Relaxed structures: amorphous SiO2/HfO2 with an oxide layer of 50% Bi and 50% Ta

Each slab has the added oxide between SiO2 below and HfO2 above. Learned potentials melted, quenched and relaxed it. DFT then relaxed only its middle, for up to 12 steps.

A slab (Bi4Hf24O112Si24Ta4), relaxed in r2SCAN:
168
Lattice="10.5 0 0 0 10.5 0 0 0 30" pbc="T T F"
O 6.931 1.698 5.247
O 6.355 4.455 5.476
O 7.755 9.486 5.471
O 8.863 3.273 5.596
O 6.727 7.056 5.746
O 9.401 7.14 5.834
Si 7.271 3.165 5.891
Si 6.895 0.259 6.049
O 0.881 2.665 6.084
Si 8.002 7.991 6.133
O 5.298 10.439 6.051
O 4.234 6.1 6.161
Si 5.842 5.8 6.292
O 1.516 6.285 6.3
O 3.029 1.208 6.669
Si 10.006 3.238 6.733
O 3.01 3.944 6.691
Si 10.464 6.344 6.84
Si 2.876 5.554 6.885
Si 2.219 2.569 7.003
O 10.113 4.796 7.179
Si 4.367 0.51 7.254
O 7.133 3.147 7.504
O 7.339 0.576 7.607
O 8.03 8.326 7.717
O 6.109 5.636 7.879
O 9.803 2.257 8.052
O 5.075 1.674 8.157
O 4.183 9.731 8.216
O 10.271 7.116 8.264
Si 6.678 1.872 8.374
O 2.779 5.827 8.484
O 1.797 2.549 8.583
Si 8.895 7.682 8.922
Si 0.407 1.989 9.184
Si 6.385 6.375 9.289
O 5.605 7.782 9.266
O 0.378 0.396 9.413
Si 4.356 8.78 9.509
O 7.965 6.582 9.59
O 6.976 2.023 9.97
Si 2.543 6.306 10.02
O 3.099 7.844 9.976
O 9.491 8.718 9.997
O 0.166 2.797 10.545
O 6.011 5.507 10.575
O 4.723 9.844 10.644
Si 10.444 9.872 10.573
O 3.45 5.232 10.798
O 1.11 6.204 10.853
O 1.343 9.499 11.352
Si 6.458 2.306 11.513
O 5.131 3.256 11.469
Si 4.848 4.856 11.467
O 9.536 0.027 11.749
Si 0.824 2.703 12.023
O 1.924 1.531 12.065
Si 5.019 10.101 12.206
O 5.923 0.96 12.252
Si 0.614 5.51 12.283
O 7.614 3.05 12.398
O 1.506 4.123 12.427
O 9.559 4.926 12.388
Si 1.988 10.469 12.514
O 5.822 8.886 12.842
O 3.525 10.189 12.886
O 10.108 2.427 13.044
O 4.848 5.415 12.97
O 8.733 8.073 13.068
Si 8.951 3.582 13.188
O 0.875 6.489 13.549
Ta 9.418 9.719 13.483
Bi 6.77 7.272 13.669
O 0.925 10.265 13.752
O 8.145 0.204 14.292
Bi 4.01 4.045 14.415
O 8.874 3.877 14.769
O 5.879 4.086 15.198
O 10.097 8.961 15.274
Bi 10.376 6.722 15.403
O 7.015 8.278 15.441
O 3.441 5.716 15.526
O 5.217 0.179 15.567
O 2.577 0.484 15.673
Hf 7.065 10.255 15.983
Ta 0.794 10.451 15.954
O 10.288 1.461 16.099
Si 3.982 0.765 16.439
O 4.177 2.371 16.547
O 1.508 7.305 16.491
O 7.446 1.803 16.599
Hf 9.169 3.15 16.697
Hf 6.035 3.179 16.96
O 0.129 4.411 17.221
Ta 3.07 6.464 17.186
O 7.67 4.395 17.32
O 0.824 9.813 17.631
O 4.948 5.001 17.706
Bi 6.666 6.338 17.671
O 4.393 7.669 17.652
O 7.568 9.76 17.806
O 3.969 0.036 17.86
O 2.503 5.108 18.401
O 9.603 2.656 18.889
O 5.614 2.8 19.039
O 9.247 8.05 19.007
Hf 0.791 3.885 19.095
O 2.3 7.764 19.116
O 2.494 2.748 19.228
Hf 3.898 9.261 19.341
Hf 4.082 4.112 19.401
O 5.92 8.637 19.481
Hf 0.518 8.94 19.49
Ta 7.898 9.257 19.612
O 6.692 5.862 19.661
O 2.041 10.275 20.005
O 9.646 10.301 20.152
O 7.381 0.548 20.279
O 0.927 5.238 20.487
O 4.403 0.423 20.568
O 4.109 5.668 20.634
Hf 9.214 1.742 20.675
Hf 2.557 1.473 20.822
Hf 5.908 1.784 20.776
Hf 2.245 6.657 20.873
Hf 5.813 7.103 20.865
O 0.638 2.463 21.088
O 4.134 2.936 21.246
O 4.007 8.143 21.223
O 7.638 2.861 21.288
O 0.823 8.077 21.274
O 7.537 8.223 21.271
O 2.384 1.665 22.923
O 5.886 1.665 22.922
O 9.382 1.659 22.92
O 2.378 6.913 22.92
O 5.884 6.916 22.918
O 9.387 6.909 22.918
O 2.384 4.19 23.111
O 5.883 4.191 23.109
O 9.383 4.185 23.114
O 2.384 9.44 23.112
O 5.883 9.442 23.109
O 9.385 9.436 23.111
Hf 0.634 3.071 23.403
Hf 4.133 3.074 23.404
Hf 7.632 3.072 23.404
Hf 0.633 8.32 23.404
Hf 4.132 8.325 23.401
Hf 7.633 8.323 23.399
Hf 2.384 0.407 24.504
Hf 5.884 0.408 24.503
Hf 9.384 0.405 24.503
Hf 2.383 5.657 24.502
Hf 5.884 5.659 24.5
Hf 9.384 5.657 24.503
O 0.631 1.697 24.875
O 4.134 1.699 24.874
O 7.634 1.699 24.878
O 0.635 4.506 24.929
O 4.134 4.508 24.929
O 7.63 4.509 24.929
O 0.631 6.947 24.879
O 4.132 6.949 24.87
O 7.633 6.95 24.87
O 0.634 9.756 24.931
O 4.135 9.757 24.93
O 7.633 9.757 24.926

A slab (Bi4Hf24O112Si24Ta4), relaxed in r2SCAN:
168
Lattice="10.5 0 0 0 10.5 0 0 0 30" pbc="T T F"
O 0.493 5.216 5.237
O 2.573 7.153 5.425
O 10.473 7.84 5.68
O 10.097 2.412 5.84
Si 1.056 6.641 5.862
O 5.292 7.533 5.944
O 3.752 9.564 5.977
O 7.954 8.522 6.09
Si 0.107 3.94 6.229
O 7.368 5.939 6.304
Si 3.743 7.962 6.277
O 5.491 1.182 6.443
Si 6.806 7.455 6.56
Si 9.496 8.738 6.632
O 10.063 10.273 6.567
O 2.925 1.389 6.716
Si 4.159 0.345 6.869
Si 9.605 1.288 6.949
O 1.523 3.655 6.933
O 8.011 1.134 6.977
O 6.892 3.44 7.097
O 9.396 4.462 7.166
Si 7.82 4.749 7.33
Si 6.64 1.864 7.374
O 1.114 6.364 7.454
Si 2.595 2.684 7.606
O 3.295 7.754 7.841
O 3.906 3.559 7.925
O 6.683 7.696 8.172
O 9.544 8.254 8.193
O 10.08 1.79 8.443
O 5.128 5.672 8.393
O 4.412 10.347 8.405
Si 2.109 6.927 8.586
O 7.615 5.301 8.848
O 6.284 1.548 8.94
O 2.072 2.208 9.042
Si 4.027 4.717 9.046
Si 6.416 6.373 9.056
O 0.862 10.194 9.141
O 2.727 5.634 9.326
Si 0.777 1.298 9.405
Si 0.017 8.82 9.419
Si 5.243 0.501 9.621
O 1.216 7.746 9.652
O 4.377 4.068 10.472
O 6.083 9.916 10.48
O 4.153 1.135 10.636
O 6.523 6.67 10.639
O 9.591 9.069 10.717
O 0.453 1.608 10.93
Si 4.308 4.181 12.086
Si 6.144 9.583 12.065
Si 3.989 1.231 12.247
Si 6.21 6.628 12.227
Si 9.323 9.345 12.298
O 5.516 8.115 12.375
Si 0.765 1.325 12.481
O 5.508 5.195 12.474
O 7.722 9.72 12.503
O 2.403 1.017 12.657
O 4.574 2.679 12.683
O 5.046 0.081 12.815
O 2.997 4.732 12.793
O 10.332 0.017 12.859
O 9.653 7.983 13.074
O 0.257 2.615 13.277
O 9.963 5.317 13.412
O 7.209 6.646 13.537
Si 10.306 6.817 13.983
O 1.419 7.035 14.078
Si 10.29 3.893 14.215
Hf 2.554 5.521 14.58
O 4.489 6.687 14.655
O 8.986 3.435 15.034
O 1.111 4.264 15.064
Ta 6.222 6.85 15.208
Bi 3.932 9.296 15.162
O 4.228 0.885 15.329
O 5.99 8.779 15.334
Bi 6.935 2.956 15.351
O 9.786 6.988 15.517
O 6.196 4.935 15.94
O 3.146 5.472 16.454
O 4.787 2.912 16.821
O 7.49 2.088 17.127
O 6.582 7.019 17.122
O 8.639 8.987 17.103
Bi 9.642 0.413 17.242
Ta 4.036 1.19 17.203
O 0.73 9.207 17.332
O 3.933 9.685 17.257
Hf 4.611 4.814 17.447
Ta 10.036 7.459 17.366
O 2.345 1.797 17.59
O 1.105 6.521 18.046
Bi 6.684 8.978 18.007
O 8.823 6.301 18.065
O 5.294 1.113 18.795
O 4.954 6.37 18.873
O 8.262 0.471 18.972
O 8.335 3.966 19.047
O 3.157 4.243 18.994
O 0.327 0.736 19.08
O 5.864 4.009 19.056
Hf 7.173 2.294 19.18
Hf 7.187 5.743 19.192
O 0.693 4.035 19.302
O 10.072 8.245 19.305
Hf 1.439 9.272 19.299
Hf 1.8 2.275 19.528
Ta 1.838 5.694 19.61
O 7.208 7.744 19.715
O 2.785 0.242 19.756
O 2.635 7.708 19.793
Hf 9.617 4.035 20.643
Hf 4.533 7.342 20.598
Hf 4.498 0.691 20.677
Hf 4.55 4.091 20.68
Hf 9.525 0.53 20.755
O 8.484 2.284 20.835
O 8.472 5.767 20.828
O 3.295 2.458 20.855
Hf 9 7.791 20.888
O 5.152 9.295 20.897
O 3.253 5.691 21.029
O 0.589 5.837 21.038
O 5.841 2.313 21.069
O 0.515 2.28 21.158
O 5.843 5.762 21.161
O 0.594 9.512 21.161
O 8.325 9.544 21.318
O 4.649 0.594 22.8
O 9.9 0.591 22.796
O 4.649 4.098 22.802
O 9.901 4.092 22.792
O 4.649 7.594 22.803
O 9.898 7.591 22.793
O 1.929 0.59 22.999
O 7.179 0.59 22.986
O 1.93 4.089 22.996
O 7.179 4.09 22.987
O 1.929 7.592 22.998
O 7.176 7.588 22.994
Hf 0.816 2.34 23.281
Hf 6.064 2.34 23.277
Hf 0.817 5.84 23.278
Hf 6.062 5.838 23.285
Hf 0.815 9.339 23.281
Hf 6.064 9.34 23.28
Hf 3.403 0.59 24.387
Hf 8.65 0.588 24.378
Hf 3.402 4.09 24.388
Hf 8.652 4.088 24.377
Hf 3.402 7.59 24.389
Hf 8.653 7.587 24.379
O 9.948 5.838 24.749
O 2.257 2.34 24.813
O 4.699 2.343 24.754
O 7.506 2.338 24.801
O 9.947 2.343 24.752
O 2.256 5.841 24.808
O 4.699 5.841 24.764
O 7.507 5.836 24.807
O 2.258 9.341 24.812
O 4.701 9.343 24.758
O 7.507 9.341 24.802
O 9.948 9.336 24.752

A slab (Bi4Hf24O112Si24Ta4), relaxed in r2SCAN:
168
Lattice="10.5 0 0 0 10.5 0 0 0 30" pbc="T T F"
O 1.396 0.926 5.38
O 4.021 1.155 5.422
O 2.792 8.955 5.427
O 6.609 2.054 5.576
O 0.823 3.657 5.686
Si 2.76 0.124 5.841
O 9.337 1.757 5.828
O 4.261 6.503 5.878
O 4.731 3.863 5.951
Si 0.438 2.083 6.071
Si 5.057 2.26 6.109
O 1.676 6.366 6.275
Si 2.963 7.455 6.258
O 9.622 5.495 6.487
Si 7.914 2.068 6.581
Si 0.707 5.04 6.624
Si 5.08 5.308 6.676
O 6.716 5.609 6.688
O 8.079 3.522 7.285
Si 8.201 5.135 7.257
O 2.84 0.066 7.46
O 0.707 1.94 7.653
O 5.08 1.998 7.721
O 3.342 8.028 7.735
O 7.493 1.018 7.772
O 5.368 9.921 8.035
O 1.086 4.467 8.137
O 4.499 5.243 8.205
Si 3.788 9.513 8.228
Si 6.01 0.874 8.45
O 8.447 5.785 8.714
Si 0.792 3.009 8.855
O 9.912 3.528 9.654
Si 5.047 4.899 9.728
O 3.429 9.723 9.767
O 8.706 0.015 10.004
O 5.856 0.948 10.038
O 6.198 5.98 10.035
O 1.632 2.467 10.136
Si 7.775 6.215 10.13
O 5.626 3.479 10.284
O 7.97 7.784 10.487
O 10.409 8.584 10.584
O 3.776 5.284 10.652
O 0.325 5.983 10.677
Si 8.882 9.082 10.81
Si 9.968 4.619 10.884
O 2.294 7.54 10.896
Si 5.95 2.114 11.16
O 8.466 5.182 11.204
Si 3.33 8.977 11.153
Si 0.675 7.401 11.374
O 4.537 7.881 11.393
Si 8.728 0.834 11.466
O 7.54 1.952 11.635
Si 3.567 6.572 11.555
Si 1.006 2.402 11.684
O 10.236 1.371 11.774
O 0.264 3.825 12.061
O 8.584 9.865 12.248
O 4.884 1.865 12.345
O 2.743 9.825 12.3
O 2.23 2.13 12.667
O 0.625 7.603 12.933
O 3.206 6.176 13.042
Si 3.66 2.018 13.47
O 5.512 6.899 13.849
O 3.967 3.419 14.238
Bi 1.591 9.2 14.16
Si 3.953 6.813 14.375
O 8.15 7.613 14.397
O 3.512 0.897 14.639
O 3.345 8.232 14.742
Si 6.795 6.782 14.816
O 7.647 2.06 14.85
Bi 8.942 3.617 14.856
O 7.249 5.231 15.09
O 9.867 10.085 15.39
O 0.27 2.284 15.457
O 3.739 5.763 15.575
O 0.594 7.828 15.729
Ta 9.284 8.174 15.858
Ta 4.037 3.948 16.091
O 6.383 7.187 16.316
O 4.99 2.185 16.426
Bi 7.036 0.781 16.452
Ta 0.115 0.886 16.564
O 1.871 0.01 16.684
Ta 3.678 0.77 16.686
O 2.526 3.33 16.916
O 8.617 4.004 16.924
O 4.82 9.941 16.886
O 8.346 9.265 17.108
Hf 7.249 5.575 17.242
O 8.901 1.388 17.316
O 5.463 4.479 17.308
O 9.053 6.88 17.292
Bi 1.996 8.055 18.277
O 0.462 1.577 18.482
O 3.527 1.538 18.581
O 6.883 1.85 18.629
Hf 8.886 2.899 18.719
O 3.894 6.873 18.717
O 6.899 6.989 18.861
O 0.016 9.321 18.866
O 0.091 4.121 18.99
O 7.277 4.357 19.038
Hf 8.623 8.451 18.975
Hf 1.878 3.028 19.113
O 3.485 9.381 19.093
O 6.9 9.592 19.092
Hf 5.405 3.19 19.183
O 3.584 4.155 19.161
Hf 5.262 8.277 19.357
O 1.635 6.756 19.992
O 9.025 6.837 20.226
O 8.887 1.582 20.293
Hf 0.141 0.275 20.363
Hf 7.036 0.562 20.436
Hf 3.552 5.745 20.398
Hf 3.491 0.4 20.455
Hf 0.046 5.505 20.502
Hf 7.166 5.754 20.539
O 1.832 1.677 20.591
O 5.257 1.684 20.575
O 5.444 4.413 20.842
O 5.303 6.932 20.842
O 8.804 9.608 20.844
O 1.828 4.388 20.92
O 5.254 9.658 20.946
O 8.811 4.413 20.992
O 1.78 9.695 20.98
O 0.064 0.305 22.575
O 3.574 0.305 22.577
O 7.064 0.306 22.578
O 0.068 5.557 22.575
O 3.572 5.554 22.576
O 7.066 5.556 22.576
O 0.068 3.026 22.764
O 3.57 3.025 22.766
O 7.072 3.026 22.768
O 0.064 8.277 22.778
O 3.568 8.276 22.775
O 7.062 8.275 22.777
Hf 1.82 4.14 23.053
Hf 5.32 4.142 23.053
Hf 8.82 4.14 23.054
Hf 1.816 9.388 23.059
Hf 5.316 9.393 23.064
Hf 8.812 9.389 23.061
Hf 0.066 1.553 24.158
Hf 3.568 1.553 24.16
Hf 7.068 1.554 24.162
Hf 0.065 6.799 24.164
Hf 3.566 6.8 24.164
Hf 7.063 6.8 24.165
O 1.816 0.254 24.531
O 5.317 0.258 24.541
O 8.813 0.254 24.534
O 1.816 5.5 24.531
O 5.317 5.503 24.535
O 8.816 5.503 24.533
O 1.817 2.696 24.578
O 5.319 2.7 24.579
O 8.821 2.698 24.584
O 1.816 7.943 24.587
O 5.313 7.947 24.593
O 8.812 7.944 24.589

A slab (Bi4Hf24O112Si24Ta4), relaxed in r2SCAN:
168
Lattice="10.5 0 0 0 10.5 0 0 0 30" pbc="T T F"
O 1.267 0.123 5.443
O 0.49 7.967 5.548
O 6.557 0.323 5.638
O 2.345 2.781 5.615
O 9.202 10.196 5.684
O 3.813 0.568 5.755
O 9.549 5.747 5.936
O 5.148 8.707 6.044
Si 0.176 9.542 6.015
Si 2.338 1.19 6.073
O 1.743 5.409 6.1
O 7.135 4.186 6.261
O 4.388 4.452 6.328
Si 0.481 6.482 6.333
Si 5.132 10.328 6.3
O 7.004 6.656 6.357
Si 2.765 4.144 6.47
Si 8.097 5.47 6.637
Si 7.849 10.387 6.568
Si 6.256 7.944 6.975
Si 5.749 4.013 7.152
O 7.51 8.94 7.239
O 0.181 9.492 7.629
O 1.971 1.234 7.656
O 5.652 2.505 7.706
O 7.8 0.941 7.83
O 5.297 0.058 7.926
O 0.517 6.892 7.907
O 2.685 3.723 8.041
O 8.501 5.274 8.212
O 5.387 7.601 8.306
Si 6.307 1.23 8.477
O 5.978 4.854 8.542
Si 0.326 8.301 8.698
Si 2.272 2.344 8.786
Si 7.349 4.97 9.402
O 3.529 9.56 9.423
Si 4.542 8.256 9.481
O 3.556 1.768 9.578
O 9.462 8.326 9.62
O 1.002 2.485 9.793
O 3.602 6.971 9.776
O 6.413 1.321 10.038
O 1.375 8.191 9.981
O 7.545 3.63 10.327
Si 3.397 0.366 10.392
O 7.2 6.149 10.491
O 5.488 8.6 10.74
Si 2.456 7.316 10.842
O 1.977 0.56 11.177
Si 6.955 2.354 11.161
Si 9.366 8.543 11.229
Si 1.262 2.015 11.35
O 4.496 0.331 11.52
O 2.039 5.919 11.498
O 9.753 10.044 11.607
O 7.863 8.298 11.782
O 8.086 1.566 11.966
O 2.109 3.271 11.951
Si 7.177 6.832 11.958
O 10.242 7.469 12.123
O 3.257 8.139 12.061
O 5.767 2.55 12.253
Si 4.896 8.436 12.259
O 0.047 1.846 12.385
Si 1.674 4.714 12.508
Si 9.339 0.764 12.585
O 0.031 4.854 12.568
O 5.726 7.05 12.66
O 8.183 6.011 12.966
Si 9.797 6.229 13.088
Ta 4.944 1.068 13.245
O 5.146 9.512 13.438
O 3.341 1.597 13.896
O 2.315 4.897 13.993
O 9.105 0.378 14.113
O 10.32 6.391 14.599
O 6.18 1.063 14.69
Bi 2.639 6.955 14.694
Bi 9.85 3.43 14.954
Bi 7.742 9.591 15.292
O 4.87 3.149 15.395
O 4.473 6.345 15.441
O 1.061 2.392 15.486
Ta 2.961 2.695 15.655
O 8.032 2.82 15.891
O 9.312 8.448 16.148
Ta 6.318 2.275 16.287
Hf 10.251 6.851 16.637
O 1.755 7.265 16.576
O 9.702 4.733 16.68
O 7.267 0.506 16.835
O 3.429 1.367 16.772
O 6.481 4.458 16.844
O 2.717 4.117 16.894
O 6.611 7.532 16.936
Ta 5.475 6.088 16.982
Hf 8.197 4.429 18.086
O 5.918 2.184 18.257
O 4.049 6.282 18.27
O 9.004 6.466 18.285
Bi 2.116 0.518 18.499
O 3.463 9.267 18.513
O 8.581 2.477 18.58
O 1.025 5.974 18.622
O 0.809 9.041 18.575
O 0.894 2.644 18.651
O 8.669 9.486 18.672
Hf 2.037 4.23 18.771
O 6.176 9.476 18.84
Hf 7.512 0.656 18.919
O 6.577 5.85 18.856
Hf 2.31 7.677 18.889
Hf 7.474 7.846 18.979
O 3.74 4.073 19.803
O 3.739 0.877 19.983
O 9.009 4.417 19.985
Hf 10.034 2.504 20.144
Hf 4.723 9.446 20.146
Hf 5.035 2.47 20.155
Hf 5.024 5.885 20.191
Hf 10.135 6.091 20.218
Hf 10.094 9.473 20.172
O 8.961 0.756 20.389
O 3.686 7.587 20.407
O 8.915 7.716 20.491
O 0.94 0.646 20.556
O 6.252 0.822 20.62
O 1.03 7.676 20.638
O 6.189 7.67 20.615
O 6.121 4.146 20.695
O 0.967 4.282 20.65
O 5.052 2.465 22.291
O 10.306 2.459 22.286
O 5.049 5.959 22.276
O 10.297 5.963 22.289
O 5.052 9.454 22.284
O 10.299 9.453 22.291
O 2.33 2.457 22.485
O 7.578 2.461 22.479
O 2.323 5.958 22.478
O 7.576 5.961 22.488
O 2.327 9.457 22.479
O 7.577 9.462 22.492
Hf 1.214 0.707 22.77
Hf 6.465 0.711 22.775
Hf 1.213 4.208 22.769
Hf 6.462 4.211 22.769
Hf 1.209 7.708 22.773
Hf 6.464 7.71 22.77
Hf 3.798 2.458 23.874
Hf 9.049 2.461 23.868
Hf 3.8 5.958 23.861
Hf 9.047 5.96 23.877
Hf 3.798 9.455 23.867
Hf 9.05 9.459 23.878
O 5.091 0.708 24.242
O 10.343 0.71 24.241
O 5.092 4.215 24.241
O 10.342 4.212 24.241
O 5.091 7.705 24.237
O 2.652 0.706 24.297
O 7.903 0.717 24.303
O 2.651 4.21 24.295
O 7.901 4.209 24.298
O 2.651 7.708 24.294
O 7.9 7.711 24.303
O 10.341 7.71 24.251

A slab (Bi4Hf24O112Si24Ta4), relaxed in r2SCAN:
168
Lattice="10.5 0 0 0 10.5 0 0 0 30" pbc="T T F"
O 7.506 3.908 5.263
O 10.264 2.8 5.54
O 5.923 6.235 5.453
Si 8.931 3.667 6.049
Si 6.281 4.722 6.024
O 4.933 3.802 6.096
O 3.517 6.931 6.082
O 5.306 8.948 6.095
O 1.143 0.468 6.17
O 2.437 2.69 6.177
Si 5.055 7.336 6.318
O 4.754 1.205 6.388
O 9.44 5.187 6.359
Si 0.943 2.064 6.456
O 1.452 8.335 6.577
Si 3.985 2.627 6.725
O 1.377 5.684 6.902
Si 2.263 7.018 7.085
Si 4.836 10.209 7.053
Si 1.723 9.815 7.155
O 8.547 2.899 7.432
O 6.855 5.044 7.513
O 3.308 9.922 7.48
Si 10.419 5.594 7.58
O 5.298 7.05 7.905
O 0.447 2.175 8.025
O 3.798 2.827 8.33
O 10.167 6.987 8.357
O 5.816 10.239 8.359
Si 6.586 6.3 8.498
Si 9.658 3 8.61
O 7.691 7.498 8.563
O 1.031 9.946 8.577
O 2.628 7.058 8.665
O 10.247 4.505 8.762
Si 9.071 7.547 9.396
O 9.051 2.285 9.904
Si 3.736 2.576 9.938
Si 5.207 10.226 9.918
O 6.584 5.659 9.999
O 9.558 8.97 9.952
O 4.014 9.058 9.983
Si 0.579 9.525 10.037
Si 2.996 7.79 10.054
O 4.626 1.239 10.225
O 2.221 2.234 10.412
O 1.572 8.37 10.617
O 8.911 6.629 10.719
O 4.176 3.911 10.802
O 0.523 0.295 11.003
O 3.646 6.623 10.967
O 6.239 9.819 11.077
Si 7.735 5.608 11.165
O 8.421 4.198 11.44
Si 1.255 1.625 11.543
Si 9.019 2.714 11.47
Si 3.671 5.182 11.773
O 0.089 2.703 11.928
O 2.202 4.899 12.319
O 8.133 1.815 12.443
O 7.135 6.1 12.559
Bi 5.382 8.554 12.619
O 2.025 1.262 12.906
O 4.719 5.438 12.998
O 3.98 10.073 13.061
Bi 10.051 8.393 13.42
O 1.449 9.187 13.36
O 8.826 10.019 13.358
Si 2.501 10.361 13.632
Si 6.204 5.392 13.751
Si 8.312 0.97 13.856
Bi 5.136 2.244 13.888
O 6.483 3.835 14.015
Bi 1.286 4.224 14.117
O 6.45 8.914 14.323
O 6.865 1.08 14.624
O 3.031 3.264 14.631
O 9.467 1.609 14.793
O 6.584 6.295 14.996
O 2.62 0.193 15.223
O 1.673 5.955 15.356
O 10.156 8.483 15.5
O 4.377 7.202 15.583
O 4.779 1.981 16.008
Hf 6.189 7.999 16.03
O 0.985 2.962 16.363
Ta 2.994 6.54 16.533
O 4.816 9.777 16.477
Hf 2.959 2.745 16.65
Si 3.184 9.898 16.564
O 7.72 9.913 16.619
Hf 9.864 1.929 16.715
O 3.707 4.642 16.797
O 2.432 8.466 16.763
Hf 6.271 0.941 16.905
O 7.832 2.307 16.947
Ta 9.232 8.883 17.016
O 8.114 7.374 17.079
O 10.378 0.146 17.423
O 6.28 5.149 17.587
O 2.62 0.489 17.691
O 5.958 7.913 18.279
Hf 7.663 3.602 18.542
O 3.297 6.374 18.463
O 5.78 2.714 18.551
O 9.631 2.737 18.632
O 6.112 0.174 18.737
O 2.994 3.171 18.675
O 8.73 5.33 18.723
O 10.152 8.63 18.723
Hf 4.593 4.543 18.818
Ta 7.184 6.413 18.786
Ta 1.163 10.168 19.019
O 2.363 8.919 19.442
O 1.166 1.459 19.911
O 6.329 5.151 19.968
Hf 5.941 9.018 20.113
O 7.772 7.675 20.23
Hf 2.81 7.014 20.326
Hf 5.976 1.49 20.355
O 7.813 2.727 20.419
Hf 9.87 2.467 20.576
Hf 2.567 2.917 20.611
O 3.546 5.024 20.603
O 0.756 6.939 20.576
O 4.505 7.816 20.74
Hf 9.749 8.075 20.696
O 4.469 2.693 20.842
O 0.312 9.865 20.795
O 4.637 10.456 20.811
O 0.696 3.867 20.908
O 7.469 10.34 20.878
O 2.474 1.219 22.443
O 5.975 1.223 22.443
O 9.475 1.218 22.444
O 2.473 6.467 22.427
O 5.971 6.471 22.427
O 9.477 6.467 22.43
O 2.474 3.937 22.628
O 5.976 3.942 22.63
O 9.478 3.937 22.626
O 2.473 9.192 22.634
O 5.976 9.196 22.638
O 9.474 9.192 22.634
Hf 0.726 5.054 22.909
Hf 4.224 5.053 22.909
Hf 7.728 5.053 22.907
Hf 0.724 10.306 22.926
Hf 4.224 10.306 22.925
Hf 7.726 10.307 22.928
Hf 2.475 2.469 24.026
Hf 5.976 2.471 24.025
Hf 9.477 2.471 24.025
Hf 2.473 7.713 24.016
Hf 5.974 7.714 24.016
Hf 9.474 7.715 24.018
O 0.728 1.172 24.402
O 4.226 1.172 24.401
O 7.726 1.174 24.402
O 0.725 3.616 24.444
O 4.224 3.615 24.441
O 7.728 3.616 24.44
O 0.728 6.418 24.386
O 4.223 6.416 24.384
O 7.723 6.419 24.38
O 0.722 8.859 24.448
O 4.223 8.858 24.446
O 7.725 8.86 24.449
